Relaxed structures from a DFT study of a Si dangling bond (backed by two C and one N) near the interface of nitrided SiO2 on 4H-SiC(11-20)

They can include metastable forms and reference structures, such as a clean host or a free molecule. Learned potentials proposed many of the starting structures, and made any amorphous part.

A reaction's end (C68H6N12O60Si107), relaxed in r2SCAN:
253
Lattice="10.6618 0 0 0 10.0772 0 0.2082 1.0451 27.3764" pbc="T T T"
C 2.707 2.149 0.531
Si 2.626 0.172 0.602
Si 0.943 2.948 0.641
Si 7.987 0.399 0.729
Si 9.947 5.406 0.7
Si 6.2 7.831 0.709
C 6.278 9.701 0.715
Si 6.263 2.864 0.775
Si 4.585 5.3 0.781
Si 0.939 7.831 0.8
N 7.85 2.154 0.9
N 6.21 4.617 0.898
N 0.883 4.697 0.89
N 4.627 7.051 0.906
N 10.005 7.151 0.915
N 1.014 9.581 0.909
C 0.04 2.141 2.123
C 8.93 4.676 2.132
C 3.612 9.674 2.134
Si 0.069 0.247 2.19
Si 5.364 0.277 2.209
C 5.341 2.16 2.24
Si 3.575 2.759 2.191
Si 8.907 2.784 2.172
C 3.583 4.655 2.225
Si 1.826 5.297 2.235
Si 7.162 5.295 2.201
C 1.882 7.165 2.247
C 7.202 7.184 2.155
Si 3.649 7.767 2.214
Si 8.975 7.813 2.19
C 8.953 9.715 2.159
Si 2.712 0.231 3.717
Si 8.063 0.261 3.739
C 2.69 2.131 3.722
C 8.059 2.162 3.75
Si 0.914 2.764 3.724
Si 9.818 5.293 3.735
Si 6.296 7.81 3.737
C 6.28 9.703 3.734
Si 6.266 2.779 3.762
C 0.932 4.655 3.764
C 6.283 4.673 3.763
Si 4.494 5.285 3.768
C 4.517 7.187 3.772
C 9.828 7.196 3.758
Si 0.955 7.808 3.77
C 0.931 9.701 3.759
Si 0.054 0.252 5.295
Si 5.39 0.25 5.278
C 0.045 2.145 5.279
C 5.377 2.146 5.29
Si 3.596 2.762 5.275
Si 8.934 2.773 5.292
C 3.601 4.652 5.295
C 8.935 4.662 5.281
Si 1.823 5.283 5.298
Si 7.161 5.294 5.295
C 1.839 7.181 5.3
C 7.172 7.189 5.281
Si 3.617 7.808 5.296
Si 8.946 7.812 5.293
C 3.609 9.697 5.269
C 8.94 9.7 5.283
C 2.713 2.143 6.822
C 8.044 2.148 6.832
Si 0.936 2.767 6.822
Si 6.266 2.771 6.827
C 0.938 4.655 6.834
C 6.271 4.66 6.831
Si 4.494 5.287 6.831
Si 9.827 5.29 6.824
C 4.501 7.183 6.834
C 9.833 7.185 6.829
Si 0.947 7.807 6.832
Si 6.277 7.809 6.819
C 0.943 9.696 6.836
C 6.273 9.698 6.818
Si 2.718 10.327 6.82
Si 8.05 10.33 6.824
C 5.378 2.146 8.359
C 10.711 2.142 8.364
Si 3.601 2.768 8.368
Si 8.934 2.767 8.372
C 3.604 4.657 8.367
C 8.936 4.656 8.364
Si 1.827 5.287 8.368
Si 7.162 5.291 8.365
C 1.837 7.182 8.362
C 7.168 7.184 8.352
Si 3.612 7.808 8.37
Si 8.944 7.807 8.362
C 3.607 9.698 8.364
C 8.941 9.696 8.364
Si 5.385 10.329 8.354
Si 10.717 10.326 8.378
C 2.71 2.143 9.916
C 8.041 2.144 9.914
Si 0.93 2.761 9.908
Si 6.264 2.771 9.895
C 0.936 4.65 9.903
C 6.271 4.66 9.902
Si 4.497 5.289 9.902
Si 9.822 5.282 9.905
C 4.508 7.186 9.908
C 9.838 7.178 9.895
Si 0.954 7.802 9.898
Si 6.285 7.809 9.89
C 0.945 9.692 9.928
C 6.277 9.697 9.885
Si 2.721 10.324 9.913
Si 8.054 10.326 9.904
C 10.703 2.135 11.446
C 5.381 2.155 11.427
C 3.618 4.663 11.439
Si 1.832 5.274 11.434
Si 7.15 5.293 11.442
C 1.848 7.181 11.42
C 7.177 7.189 11.42
Si 8.964 7.806 11.431
C 8.939 9.698 11.446
Si 5.398 10.33 11.417
Si 3.591 2.772 11.459
Si 8.919 2.753 11.467
C 8.923 4.647 11.451
Si 3.63 7.806 11.453
C 3.611 9.703 11.459
Si 10.717 10.315 11.48
C 2.666 2.15 13.041
C 8.019 2.132 13.045
Si 0.89 2.726 13.016
Si 6.251 2.776 12.984
C 0.93 4.631 12.981
C 6.265 4.667 13.021
Si 4.48 5.295 13.001
Si 9.843 5.289 12.963
C 4.553 7.178 13.018
C 9.887 7.176 12.963
Si 0.995 7.794 12.977
Si 6.318 7.803 12.979
C 6.293 9.698 12.956
Si 2.705 10.342 13.009
Si 8.07 10.304 13.015
C 0.951 9.682 13.08
N 2.013 7.111 14.243
N 10.575 2.007 14.331
N 5.225 2.146 14.261
N 3.491 4.63 14.316
N 7.322 7.143 14.28
Si 1.881 5.376 14.415
Si 8.935 7.822 14.443
N 9.01 9.584 14.353
Si 5.347 10.46 14.376
Si 8.991 2.769 14.543
Si 3.644 2.877 14.469
C 8.997 4.673 14.55
Si 7.24 5.384 14.471
Si 3.589 7.826 14.482
C 3.649 9.691 14.486
Si 10.601 10.33 14.566
H 3.139 10.047 15.392
O 6.346 10.111 15.587
O 0.917 5.161 15.733
H 8.41 2.275 15.81
O 6.465 4.931 15.817
O 9.641 7.114 15.754
Si 9.977 5.504 15.921
O 4.185 7.316 15.906
O 3.146 2.517 15.995
O 0.452 9.879 16.076
O 4.154 4.68 17.126
Si 5.737 5.046 17.236
Si 6.388 10.008 17.169
Si 3.331 3.321 17.409
O 9.534 5.055 17.413
Si 4.63 7.589 17.433
O 5.126 9.114 17.628
O 7.765 9.322 17.596
Si 0.531 9.963 17.71
O 6.405 1.406 17.777
O 5.833 6.561 17.777
O 0.375 1.442 18.09
O 1.887 3.583 18.055
O 6.401 3.992 18.26
O 1.952 9.437 18.282
O 4.212 2.502 18.508
O 3.407 7.324 18.455
O 10.079 9.136 18.564
Si 5.82 2.556 18.719
Si 0.938 2.653 18.98
Si 9.867 5.011 18.994
Si 8.528 9.271 19.012
O 0.427 6.03 19.328
Si 2.736 8.493 19.346
O 10.319 3.523 19.439
O 7.899 8.011 19.803
O 8.61 5.476 19.914
O 8.272 10.582 19.94
O 3.947 9.277 20.07
O 1.835 2.126 20.209
O 6.293 2.305 20.227
O 1.78 7.891 20.509
Si 0.657 6.767 20.756
Si 8.429 6.849 20.779
Si 7.206 1.186 20.961
O 9.897 7.375 21.256
O 6.164 10.108 21.448
Si 4.575 9.757 21.473
Si 2.394 1.834 21.68
O 3.789 1.043 21.807
O 1.041 5.688 21.909
O 7.452 6.616 22.036
O 8.043 1.951 22.121
O 1.225 0.939 22.387
O 2.715 3.215 22.485
O 9.653 4.112 22.611
O 4.3 8.585 22.553
O 6.979 4.209 22.937
Si 8.306 3.273 23.029
Si 0.18 5.099 23.156
Si 6.83 5.787 23.297
O 5.291 6.291 23.562
Si 4.932 7.869 23.853
O 10.219 6.296 24.02
Si 1.106 10.814 23.987
Si 2.433 3.384 24.073
O 6.394 8.494 24.065
O 1.189 4.393 24.194
O 10.221 10.829 24.409
O 1.87 9.503 24.511
O 1.972 1.948 24.62
O 8.577 2.803 24.566
O 7.699 5.967 24.664
O 7.613 10.499 24.868
O 3.65 3.83 25.027
O 8.91 8.237 25.017
Si 8.912 1.334 25.147
Si 9.109 6.636 25.121
O 4.005 8.213 25.149
Si 7.461 8.93 25.166
Si 2.828 9.151 25.77
H 0.677 2.189 26.203
H 0.516 1.626 26.645
Si 4.044 4.02 26.586
O 9.524 6.136 26.604
O 6.946 8.454 26.618
O 3.357 10.48 26.613
O 9.066 1.24 26.75
O 5.592 3.492 26.82
H 0.359 3.874 26.791
O 4.109 5.643 26.846
O 1.88 8.357 26.816
H 5.952 11.092 27.197

A reaction's end (C68H6N12O60Si107), relaxed in r2SCAN:
253
Lattice="10.6618 0 0 0 10.0772 0 0.2082 1.0451 27.3764" pbc="T T T"
Si 2.66 0.168 0.61
C 2.766 2.127 0.589
Si 8.036 0.402 0.724
Si 0.997 2.877 0.675
Si 9.97 5.401 0.698
Si 6.22 7.803 0.724
C 6.326 9.679 0.706
Si 6.295 2.852 0.796
Si 4.609 5.28 0.786
Si 0.957 7.847 0.79
N 7.882 2.153 0.919
N 0.895 4.644 0.861
N 6.234 4.603 0.911
N 4.643 7.033 0.919
N 10.035 7.148 0.925
N 1.028 9.61 0.864
C 8.957 4.669 2.136
C 3.643 9.655 2.137
Si 0.099 0.241 2.184
Si 5.401 0.257 2.208
C 0.068 2.129 2.155
Si 3.615 2.741 2.219
Si 8.938 2.779 2.188
C 3.605 4.638 2.23
Si 1.841 5.273 2.214
Si 7.187 5.283 2.21
C 1.898 7.154 2.234
C 7.227 7.17 2.168
Si 3.668 7.749 2.221
Si 9 7.804 2.197
C 8.984 9.705 2.159
C 5.378 2.141 2.259
Si 2.742 0.216 3.721
Si 8.091 0.249 3.741
C 2.718 2.116 3.74
Si 0.943 2.752 3.74
Si 9.843 5.284 3.739
Si 6.32 7.797 3.746
C 6.309 9.689 3.738
C 8.089 2.151 3.761
Si 6.296 2.765 3.775
C 0.957 4.645 3.76
C 6.307 4.659 3.77
Si 4.516 5.273 3.772
C 4.539 7.173 3.778
C 9.851 7.185 3.764
Si 0.979 7.793 3.768
C 0.96 9.686 3.752
Si 0.081 0.238 5.293
Si 5.415 0.237 5.281
C 0.072 2.132 5.289
C 5.403 2.133 5.299
Si 3.622 2.749 5.287
Si 8.961 2.761 5.3
C 3.625 4.639 5.3
C 8.96 4.65 5.285
Si 1.848 5.272 5.296
Si 7.185 5.282 5.301
C 1.863 7.169 5.3
C 7.196 7.176 5.288
Si 3.641 7.795 5.301
Si 8.97 7.8 5.298
C 3.635 9.684 5.274
C 8.966 9.688 5.285
C 2.736 2.131 6.83
C 8.068 2.136 6.838
Si 0.961 2.755 6.829
Si 6.29 2.759 6.834
C 0.962 4.644 6.834
C 6.294 4.648 6.837
Si 4.516 5.275 6.836
Si 9.85 5.279 6.828
C 4.524 7.171 6.839
C 9.856 7.173 6.833
Si 0.97 7.795 6.833
Si 6.3 7.797 6.824
C 0.967 9.684 6.836
C 6.297 9.685 6.821
Si 2.742 10.315 6.823
Si 8.075 10.319 6.826
C 0.071 2.131 8.368
C 5.399 2.135 8.364
Si 3.623 2.756 8.373
Si 8.956 2.756 8.377
C 3.625 4.645 8.37
C 8.958 4.644 8.367
Si 1.849 5.275 8.369
Si 7.183 5.279 8.369
C 1.859 7.17 8.364
C 7.19 7.172 8.357
Si 3.634 7.796 8.373
Si 8.966 7.795 8.366
C 3.629 9.686 8.366
C 8.963 9.684 8.366
Si 0.077 10.314 8.379
Si 5.407 10.318 8.356
C 2.729 2.132 9.918
C 8.061 2.132 9.917
Si 0.95 2.75 9.911
Si 6.284 2.76 9.899
C 0.956 4.64 9.905
C 6.291 4.649 9.905
Si 4.517 5.278 9.904
Si 9.842 5.272 9.908
C 4.529 7.175 9.911
C 9.858 7.167 9.898
Si 0.974 7.791 9.9
Si 6.305 7.798 9.892
C 0.965 9.681 9.929
C 6.297 9.685 9.885
Si 2.741 10.313 9.914
Si 8.074 10.315 9.906
C 5.399 2.144 11.429
C 10.72 2.125 11.447
C 3.636 4.653 11.441
Si 1.85 5.264 11.437
Si 7.168 5.282 11.444
C 1.867 7.171 11.423
C 7.196 7.178 11.422
Si 8.983 7.796 11.433
C 8.958 9.688 11.448
Si 5.416 10.32 11.415
Si 8.937 2.743 11.469
Si 3.61 2.761 11.46
C 8.941 4.637 11.453
Si 3.648 7.795 11.454
C 3.628 9.692 11.46
Si 10.735 10.305 11.481
C 2.681 2.139 13.038
C 8.034 2.122 13.047
Si 0.906 2.718 13.015
Si 6.266 2.767 12.986
C 0.946 4.621 12.983
C 6.281 4.657 13.021
Si 4.497 5.286 13.002
Si 9.86 5.279 12.965
C 4.57 7.168 13.019
C 9.904 7.166 12.966
Si 1.011 7.784 12.979
Si 6.335 7.793 12.98
C 6.309 9.688 12.951
Si 2.72 10.332 13.008
Si 8.086 10.294 13.016
C 0.966 9.673 13.082
N 2.029 7.101 14.246
N 10.59 2.001 14.33
N 5.237 2.137 14.262
N 3.506 4.621 14.315
N 7.338 7.134 14.282
Si 1.895 5.366 14.418
Si 8.951 7.812 14.445
N 9.026 9.575 14.354
Si 5.358 10.45 14.367
Si 9.006 2.76 14.544
Si 3.653 2.868 14.466
Si 7.254 5.374 14.47
Si 3.605 7.816 14.482
C 3.663 9.681 14.484
C 9.011 4.663 14.551
Si 10.615 10.325 14.567
H 3.155 10.038 15.391
O 6.361 10.092 15.57
O 0.93 5.149 15.737
H 8.428 2.265 15.812
O 6.471 4.918 15.81
O 9.656 7.103 15.757
Si 9.988 5.491 15.924
O 4.203 7.306 15.904
O 3.132 2.513 15.985
O 0.463 9.893 16.082
O 4.158 4.664 17.124
Si 6.412 9.99 17.149
Si 5.742 5.028 17.229
Si 3.331 3.304 17.403
O 9.534 5.035 17.412
Si 4.65 7.576 17.43
O 5.156 9.098 17.625
O 7.795 9.303 17.552
Si 0.547 9.961 17.716
O 6.431 1.389 17.753
O 5.846 6.54 17.775
O 0.395 1.429 18.138
O 1.903 3.565 18.083
O 6.405 3.97 18.247
O 1.972 9.428 18.266
O 4.218 2.463 18.476
O 3.428 7.316 18.453
O 10.096 9.119 18.557
Si 5.823 2.53 18.691
Si 0.954 2.648 19.022
Si 9.874 5.008 18.992
Si 8.537 9.246 18.978
O 0.424 6.05 19.291
Si 2.755 8.49 19.335
O 10.335 3.529 19.456
O 7.892 7.987 19.756
O 8.628 5.465 19.933
O 8.255 10.553 19.901
O 3.963 9.285 20.052
O 6.27 2.276 20.204
O 1.832 2.143 20.278
O 1.793 7.893 20.495
Si 0.652 6.783 20.723
Si 8.434 6.858 20.765
Si 7.203 1.168 20.925
O 9.899 7.413 21.217
Si 4.574 9.742 21.471
O 6.16 10.109 21.458
O 3.751 0.996 21.842
Si 2.367 1.808 21.752
O 1.006 5.68 21.86
O 8.08 1.959 22.031
O 7.464 6.656 22.032
O 1.177 0.968 22.473
O 4.306 8.542 22.521
O 2.694 3.134 22.627
O 9.713 4.054 22.717
O 7.013 4.232 22.849
Si 8.302 3.25 22.986
Si 0.203 5.139 23.164
Si 6.846 5.79 23.272
O 5.3 6.27 23.554
Si 4.919 7.845 23.838
O 10.204 6.356 23.972
O 6.372 8.481 24.075
Si 0.99 10.867 24.07
Si 2.355 3.391 24.188
O 1.315 4.609 24.206
O 10.091 10.749 24.4
O 8.367 2.687 24.501
O 7.712 5.946 24.648
O 1.873 9.617 24.553
O 1.601 2.099 24.809
O 8.877 8.244 25.006
O 3.637 3.697 25.107
Si 9.11 6.649 25.104
O 3.973 8.211 25.115
O 7.509 10.463 25.058
Si 8.825 1.299 25.171
Si 7.413 8.877 25.212
H 9.482 4.017 25.505
H 10.197 4.176 25.557
Si 2.84 9.179 25.771
Si 4.076 3.979 26.633
O 9.527 6.205 26.604
O 6.928 8.338 26.648
O 3.404 10.492 26.614
O 9.157 1.338 26.749
H 0.512 3.544 26.825
O 5.63 3.467 26.843
O 1.899 8.368 26.809
O 4.141 5.61 26.85
H 5.991 11.07 27.193

A reaction's end (C68H6N12O60Si107), relaxed in r2SCAN:
253
Lattice="10.6618 0 0 0 10.0772 0 0.2082 1.0451 27.3764" pbc="T T T"
Si 2.639 0.185 0.609
C 2.727 2.142 0.568
Si 0.952 2.887 0.641
Si 8.021 0.406 0.729
Si 9.959 5.39 0.681
Si 6.206 7.82 0.708
C 6.308 9.694 0.701
Si 6.268 2.86 0.779
Si 4.592 5.296 0.782
Si 0.947 7.848 0.775
N 7.854 2.157 0.908
N 0.884 4.649 0.856
N 6.215 4.612 0.898
N 4.631 7.047 0.911
N 10.019 7.141 0.897
N 1.012 9.612 0.855
C 0.044 2.133 2.135
C 8.939 4.673 2.123
C 3.623 9.667 2.134
Si 0.079 0.244 2.174
Si 5.381 0.268 2.201
C 5.351 2.152 2.244
Si 3.587 2.752 2.206
Si 8.914 2.783 2.175
C 3.588 4.649 2.224
Si 1.825 5.279 2.208
Si 7.169 5.29 2.198
C 1.88 7.16 2.226
C 7.211 7.177 2.153
Si 3.651 7.76 2.212
Si 8.986 7.804 2.18
C 8.966 9.705 2.16
Si 2.723 0.224 3.716
Si 8.073 0.252 3.736
C 2.697 2.124 3.73
Si 0.921 2.757 3.725
Si 9.825 5.287 3.727
Si 6.303 7.803 3.734
C 0.942 9.692 3.744
C 6.29 9.696 3.73
C 8.067 2.155 3.751
Si 6.275 2.772 3.763
C 0.938 4.649 3.751
C 6.289 4.665 3.76
Si 4.499 5.28 3.765
C 4.522 7.181 3.77
C 9.835 7.188 3.751
Si 0.962 7.799 3.758
Si 0.064 0.243 5.286
Si 5.398 0.243 5.274
C 0.053 2.137 5.278
C 5.385 2.138 5.29
Si 3.603 2.755 5.278
Si 8.942 2.765 5.291
C 3.608 4.645 5.293
C 8.942 4.655 5.275
Si 1.83 5.277 5.288
Si 7.168 5.287 5.292
C 1.845 7.174 5.292
C 7.179 7.181 5.278
Si 3.624 7.801 5.294
Si 8.953 7.804 5.287
C 3.617 9.69 5.269
C 8.948 9.693 5.28
C 2.719 2.136 6.823
C 8.051 2.14 6.83
Si 0.943 2.759 6.82
Si 6.273 2.764 6.826
C 0.944 4.648 6.826
C 6.277 4.653 6.829
Si 4.499 5.28 6.829
Si 9.833 5.283 6.819
C 4.507 7.176 6.832
C 9.839 7.177 6.823
Si 0.954 7.799 6.825
Si 6.284 7.802 6.816
C 0.95 9.688 6.83
C 6.28 9.69 6.815
Si 2.725 10.319 6.818
Si 8.058 10.322 6.821
C 7.174 7.177 8.35
C 5.383 2.139 8.357
C 10.716 2.134 8.361
Si 3.607 2.76 8.368
Si 8.94 2.759 8.37
C 3.609 4.649 8.365
C 8.942 4.648 8.359
Si 1.833 5.279 8.363
Si 7.167 5.283 8.362
C 1.842 7.174 8.357
Si 3.618 7.8 8.368
Si 8.95 7.799 8.358
C 3.613 9.69 8.362
C 8.947 9.688 8.361
Si 5.391 10.322 8.352
Si 10.723 10.318 8.374
C 2.715 2.135 9.915
C 8.046 2.136 9.912
Si 0.935 2.753 9.906
Si 6.269 2.763 9.894
C 0.941 4.643 9.899
C 6.276 4.652 9.899
Si 4.501 5.281 9.9
Si 9.826 5.275 9.9
C 4.513 7.178 9.906
C 9.842 7.17 9.891
Si 0.959 7.794 9.894
Si 6.29 7.801 9.887
C 0.95 9.684 9.925
C 6.282 9.689 9.883
Si 2.726 10.316 9.911
Si 8.059 10.318 9.902
C 5.385 2.147 11.425
C 10.707 2.128 11.444
C 8.926 4.639 11.446
C 3.621 4.656 11.437
Si 1.835 5.266 11.431
Si 7.153 5.285 11.438
C 1.852 7.173 11.417
C 7.181 7.181 11.418
Si 8.968 7.798 11.427
C 8.943 9.69 11.444
Si 5.402 10.322 11.416
Si 8.923 2.745 11.464
Si 3.595 2.764 11.458
Si 3.633 7.798 11.451
C 3.614 9.695 11.458
Si 10.721 10.307 11.479
C 2.669 2.142 13.041
C 8.022 2.123 13.042
Si 0.893 2.719 13.014
Si 6.253 2.768 12.983
C 0.933 4.623 12.978
C 6.267 4.658 13.017
Si 4.483 5.287 12.999
Si 9.846 5.281 12.957
C 4.555 7.17 13.017
C 9.89 7.168 12.959
Si 0.998 7.786 12.975
Si 6.321 7.795 12.977
C 6.296 9.69 12.955
Si 2.708 10.334 13.008
Si 8.073 10.296 13.013
C 0.953 9.674 13.081
N 2.015 7.102 14.241
N 10.577 2.001 14.329
N 5.227 2.138 14.262
N 3.493 4.622 14.315
N 7.324 7.135 14.277
Si 1.882 5.367 14.413
Si 8.938 7.813 14.439
N 9.012 9.576 14.352
Si 5.349 10.451 14.375
Si 8.993 2.762 14.539
Si 3.644 2.87 14.472
C 8.998 4.664 14.541
Si 7.241 5.375 14.466
Si 3.591 7.817 14.481
C 3.652 9.683 14.485
Si 10.602 10.324 14.57
H 3.142 10.038 15.391
O 6.345 10.1 15.589
O 0.917 5.149 15.731
H 8.412 2.269 15.807
O 6.46 4.921 15.808
O 9.644 7.104 15.75
Si 9.975 5.492 15.912
O 4.183 7.309 15.906
O 3.14 2.514 15.998
O 0.443 9.886 16.088
O 4.151 4.669 17.13
Si 5.735 5.035 17.229
Si 6.385 9.997 17.171
Si 3.328 3.31 17.417
O 9.515 5.029 17.393
Si 4.631 7.578 17.433
O 5.124 9.104 17.633
O 7.762 9.312 17.598
Si 0.527 9.951 17.723
O 6.405 1.394 17.78
O 5.837 6.55 17.77
O 0.393 1.423 18.134
O 1.892 3.565 18.084
O 6.402 3.981 18.249
O 1.945 9.404 18.283
O 4.212 2.489 18.511
O 3.415 7.304 18.46
O 10.07 9.125 18.574
Si 5.821 2.549 18.717
Si 0.935 2.649 19.017
Si 9.848 5 18.973
Si 8.517 9.261 19.018
O 0.406 6.029 19.285
Si 2.733 8.467 19.349
O 10.303 3.52 19.435
O 7.876 8.007 19.809
O 8.593 5.471 19.893
O 8.263 10.575 19.946
O 3.931 9.263 20.08
O 6.296 2.312 20.227
O 1.799 2.154 20.286
O 1.779 7.854 20.509
Si 0.638 6.741 20.724
Si 8.415 6.835 20.771
Si 7.195 1.182 20.962
O 9.887 7.366 21.23
O 6.141 10.114 21.441
Si 4.557 9.756 21.479
O 3.752 1.029 21.818
Si 2.357 1.822 21.75
O 0.995 5.63 21.855
O 7.451 6.585 22.034
O 8.023 1.932 22.137
O 1.194 0.953 22.484
O 2.667 3.15 22.631
O 9.624 4.099 22.611
O 4.308 8.588 22.569
Si 8.291 3.252 23.045
O 6.964 4.191 22.974
Si 10.804 5.105 23.135
Si 6.833 5.777 23.311
H 2.437 6.941 23.466
O 5.309 6.308 23.591
Si 4.969 7.893 23.866
O 10.181 6.335 23.953
O 6.441 8.518 24.038
H 2.547 6.569 24.098
Si 1.055 10.816 24.081
Si 2.311 3.369 24.194
O 1.131 4.453 24.223
O 1.95 9.562 24.529
O 10.168 10.707 24.459
O 8.599 2.773 24.569
O 7.704 5.966 24.675
O 1.701 2.019 24.836
O 7.589 10.511 25.019
O 3.576 3.789 25.091
Si 9.116 6.641 25.109
O 8.915 8.242 25.05
Si 8.92 1.324 25.201
O 4.102 8.287 25.191
Si 7.461 8.922 25.196
Si 2.892 9.189 25.79
Si 4.039 4.009 26.621
O 9.56 6.114 26.575
O 6.924 8.397 26.622
O 3.409 10.518 26.627
O 9.186 1.322 26.789
O 5.592 3.487 26.826
H 0.42 3.621 26.781
O 4.112 5.638 26.848
O 1.923 8.378 26.807
H 5.977 11.086 27.187
